Relaxed structures from a DFT study of the bcc Mo(110) / 7.1 C atoms per nm² / bcc W(110) junction

They can include metastable forms and reference structures, such as a clean host or a free molecule. Learned potentials proposed many of the starting structures, and made any amorphous part.

One of the parted halves (C2Mo40), relaxed in r2SCAN with the first 16 atoms held:
42
Lattice="7.7401 0 0 2.58 7.2974 0 0 0 34" pbc="T T F"
Mo 3.87 0 6.5
Mo 1.29 0.912 6.5
Mo 6.45 1.824 6.5
Mo 3.87 2.737 6.5
Mo 1.29 3.649 6.5
Mo 6.45 4.561 6.5
Mo 3.87 5.473 6.5
Mo 9.03 6.385 6.5
Mo 0 0 8.722
Mo 5.16 0.912 8.722
Mo 2.58 1.824 8.722
Mo 7.74 2.737 8.722
Mo 5.16 3.649 8.722
Mo 2.58 4.561 8.722
Mo 7.74 5.473 8.722
Mo 5.16 6.385 8.722
Mo 3.873 0.001 10.937
Mo 1.287 0.915 10.93
Mo 6.446 1.824 10.936
Mo 3.872 2.732 10.949
Mo 6.448 4.562 10.928
Mo 1.295 3.652 10.954
Mo 3.864 5.469 10.953
Mo 9.029 6.385 10.954
Mo 7.7 2.717 13.095
Mo 5.192 6.416 13.093
Mo 5.159 0.913 13.183
Mo 2.569 1.83 13.2
Mo 5.156 3.659 13.199
Mo 2.58 4.559 13.157
Mo 7.745 5.459 13.223
Mo 2.588 7.285 13.221
Mo 1.26 0.878 15.298
Mo 3.774 2.862 15.322
Mo 8.788 3.444 15.337
Mo 6.488 4.576 15.298
Mo 4.141 5.629 15.334
Mo 3.967 0.047 15.392
Mo 6.375 1.747 15.39
Mo 9.196 6.15 15.486
C 2.632 4.485 16.056
C 5.599 0.291 16.476

One of the parted halves (C2W40), relaxed in r2SCAN with the first 16 atoms held:
42
Lattice="7.7401 0 0 2.58 7.2974 0 0 0 34" pbc="T T F"
W 1.638 0.356 24.743
W 6.798 1.268 24.743
W 4.218 2.18 24.743
W 1.638 3.093 24.743
W 6.798 4.005 24.743
W 4.218 4.917 24.743
W 9.378 5.829 24.743
W 6.798 6.741 24.743
W 5.508 0.356 26.989
W 2.928 1.268 26.989
W 8.088 2.18 26.989
W 5.508 3.093 26.989
W 2.928 4.005 26.989
W 8.088 4.917 26.989
W 5.508 5.829 26.989
W 2.928 6.741 26.989
C 7.19 0.715 16.697
C 6.407 1.821 16.697
W 5.479 0.334 18.041
W 8.117 2.201 18.041
W 5.479 3.135 17.972
W 2.958 6.698 17.972
W 2.928 1.268 18.099
W 2.901 3.987 18.08
W 8.088 4.917 18.099
W 5.536 5.847 18.08
W 1.634 0.365 20.232
W 6.798 1.268 20.231
W 4.222 2.171 20.232
W 6.805 3.998 20.233
W 4.218 4.917 20.23
W 9.371 5.836 20.233
W 1.653 3.103 20.279
W 6.783 6.73 20.279
W 5.507 0.355 22.494
W 2.928 1.268 22.506
W 8.089 2.181 22.494
W 5.509 3.092 22.488
W 2.929 4.004 22.492
W 8.088 4.917 22.505
W 5.507 5.829 22.492
W 2.928 6.742 22.488
